Relaxed structures: BaTa2As2O11

In BaTa2As2O11, every Ta atom was replaced by V or Sb. Each began in the structure of BaTa2As2O11, and the atoms and the lattice relaxed within its symmetry.

BaTa2As2O11 (R-3m), relaxed in LDA (VASP):
{"group": "R-3m", "cell": {"a": 5.432, "c": 28.311}, "sites": [["As", "6c", 0, 0, 0.3953], ["Ba", "3a", 0, 0, 0], ["O", "6c", 0, 0, 0.3365], ["O", "9d", 0, 0.5, 0.5], ["O", "18h", 0.0066, 0.5033, 0.7494], ["Ta", "6c", 0, 0, 0.1296]]}

BaTa2As2O11 (R-3m), relaxed in MS0 (VASP):
{"group": "R-3m", "cell": {"a": 5.479, "c": 29.06}, "sites": [["As", "6c", 0, 0, 0.3984], ["Ba", "3a", 0, 0, 0], ["O", "6c", 0, 0, 0.3409], ["O", "9d", 0, 0.5, 0.5], ["O", "18h", 0.0064, 0.5032, 0.7514], ["Ta", "6c", 0, 0, 0.1309]]}

BaV2As2O11 (R-3m), unstable to distortion according to a learned potential, relaxed in PBEsol (our DFT code):
{"group": "R-3m", "cell": {"a": 5.293, "c": 27.79}, "sites": [["As", "6c", 0, 0, 0.4016], ["Ba", "3a", 0, 0, 0], ["O", "6c", 0, 0, 0.3418], ["O", "9d", 0, 0.5, 0.5], ["O", "18h", 0.0169, 0.5084, 0.7545], ["V", "6c", 0, 0, 0.1334]]}

BaV2As2O11 (R-3m), unstable to distortion according to a learned potential, relaxed in r2SCAN (our DFT code):
{"group": "R-3m", "cell": {"a": 5.289, "c": 28.019}, "sites": [["As", "6c", 0, 0, 0.4026], ["Ba", "3a", 0, 0, 0], ["O", "6c", 0, 0, 0.3436], ["O", "9d", 0, 0.5, 0.5], ["O", "18h", 0.0148, 0.5074, 0.7552], ["V", "6c", 0, 0, 0.1336]]}

BaV2As2O11 (R-3m), unstable to distortion according to a learned potential, relaxed in r2SCAN+D3(BJ) (our DFT code):
{"group": "R-3m", "cell": {"a": 5.279, "c": 27.802}, "sites": [["As", "6c", 0, 0, 0.4018], ["Ba", "3a", 0, 0, 0], ["O", "6c", 0, 0, 0.3424], ["O", "9d", 0, 0.5, 0.5], ["O", "18h", 0.0146, 0.5073, 0.7548], ["V", "6c", 0, 0, 0.1334]]}

BaV2As2O11 (R-3m), unstable to distortion according to a learned potential, relaxed in MS0 (VASP):
{"group": "R-3m", "cell": {"a": 5.321, "c": 28.21}, "sites": [["As", "6c", 0, 0, 0.4033], ["Ba", "3a", 0, 0, 0], ["O", "6c", 0, 0, 0.3439], ["O", "9d", 0, 0.5, 0.5], ["O", "18h", 0.0179, 0.509, 0.7554], ["V", "6c", 0, 0, 0.1336]]}

BaSb2As2O11 (R-3m), unstable to distortion according to a learned potential, relaxed in PBEsol (our DFT code):
{"group": "R-3m", "cell": {"a": 5.438, "c": 29.094}, "sites": [["As", "6c", 0, 0, 0.4005], ["Ba", "3a", 0, 0, 0], ["O", "6c", 0, 0, 0.3435], ["O", "9d", 0, 0.5, 0.5], ["O", "18h", 0.0166, 0.5083, 0.7498], ["Sb", "6c", 0, 0, 0.131]]}

BaSb2As2O11 (R-3m), unstable to distortion according to a learned potential, relaxed in r2SCAN (our DFT code):
{"group": "R-3m", "cell": {"a": 5.418, "c": 29.169}, "sites": [["As", "6c", 0, 0, 0.4015], ["Ba", "3a", 0, 0, 0], ["O", "6c", 0, 0, 0.3449], ["O", "9d", 0, 0.5, 0.5], ["O", "18h", 0.0139, 0.507, 0.7512], ["Sb", "6c", 0, 0, 0.1313]]}

BaSb2As2O11 (R-3m), unstable to distortion according to a learned potential, relaxed in LDA (VASP):
{"group": "R-3m", "cell": {"a": 5.409, "c": 28.673}, "sites": [["As", "6c", 0, 0, 0.3991], ["Ba", "3a", 0, 0, 0], ["O", "6c", 0, 0, 0.3411], ["O", "9d", 0, 0.5, 0.5], ["O", "18h", 0.0176, 0.5088, 0.749], ["Sb", "6c", 0, 0, 0.1305]]}

BaSb2As2O11 (R-3m), unstable to distortion according to a learned potential, relaxed in r2SCAN+D3(BJ) (our DFT code):
{"group": "R-3m", "cell": {"a": 5.406, "c": 28.978}, "sites": [["As", "6c", 0, 0, 0.4008], ["Ba", "3a", 0, 0, 0], ["O", "6c", 0, 0, 0.3439], ["O", "9d", 0, 0.5, 0.5], ["O", "18h", 0.0138, 0.5069, 0.7508], ["Sb", "6c", 0, 0, 0.1311]]}

BaSb2As2O11 (R-3m), unstable to distortion according to a learned potential, relaxed in MS0 (VASP):
{"group": "R-3m", "cell": {"a": 5.453, "c": 29.319}, "sites": [["As", "6c", 0, 0, 0.4018], ["Ba", "3a", 0, 0, 0], ["O", "6c", 0, 0, 0.3448], ["O", "9d", 0, 0.5, 0.5], ["O", "18h", 0.017, 0.5085, 0.751], ["Sb", "6c", 0, 0, 0.1315]]}

BaV2As2O11 (R-3m), held on the lattice of BaTa2As2O11, relaxed in HSE06 (our DFT code):
{"group": "R-3m", "cell": {"a": 5.451, "c": 29.169}, "sites": [["As", "6c", 0, 0, 0.4099], ["Ba", "3a", 0, 0, 0], ["O", "6c", 0, 0, 0.3531], ["O", "9d", 0, 0.5, 0.5], ["O", "18h", 0.0123, 0.5061, 0.7602], ["V", "6c", 0, 0, 0.1363]]}

BaV2As2O11 (R-3m), held on the lattice of BaTa2As2O11, relaxed in PBEsol (our DFT code):
{"group": "R-3m", "cell": {"a": 5.46, "c": 28.752}, "sites": [["As", "6c", 0, 0, 0.4072], ["Ba", "3a", 0, 0, 0], ["O", "6c", 0, 0, 0.3492], ["O", "9d", 0, 0.5, 0.5], ["O", "18h", 0.0151, 0.5076, 0.7579], ["V", "6c", 0, 0, 0.1352]]}

BaV2As2O11 (R-3m), held on the lattice of BaTa2As2O11, relaxed in r2SCAN (our DFT code):
{"group": "R-3m", "cell": {"a": 5.456, "c": 28.955}, "sites": [["As", "6c", 0, 0, 0.408], ["Ba", "3a", 0, 0, 0], ["O", "6c", 0, 0, 0.3507], ["O", "9d", 0, 0.5, 0.5], ["O", "18h", 0.0126, 0.5063, 0.7586], ["V", "6c", 0, 0, 0.1354]]}

BaV2As2O11 (R-3m), held on the lattice of BaTa2As2O11, relaxed in r2SCAN+D3(BJ) (our DFT code):
{"group": "R-3m", "cell": {"a": 5.445, "c": 28.761}, "sites": [["As", "6c", 0, 0, 0.4073], ["Ba", "3a", 0, 0, 0], ["O", "6c", 0, 0, 0.3496], ["O", "9d", 0, 0.5, 0.5], ["O", "18h", 0.0127, 0.5064, 0.7581], ["V", "6c", 0, 0, 0.1352]]}

BaV2As2O11 (R-3m), held on the lattice of BaTa2As2O11, relaxed in MS0 (VASP):
{"group": "R-3m", "cell": {"a": 5.479, "c": 29.06}, "sites": [["As", "6c", 0, 0, 0.4083], ["Ba", "3a", 0, 0, 0], ["O", "6c", 0, 0, 0.3504], ["O", "9d", 0, 0.5, 0.5], ["O", "18h", 0.0162, 0.5081, 0.7584], ["V", "6c", 0, 0, 0.1353]]}
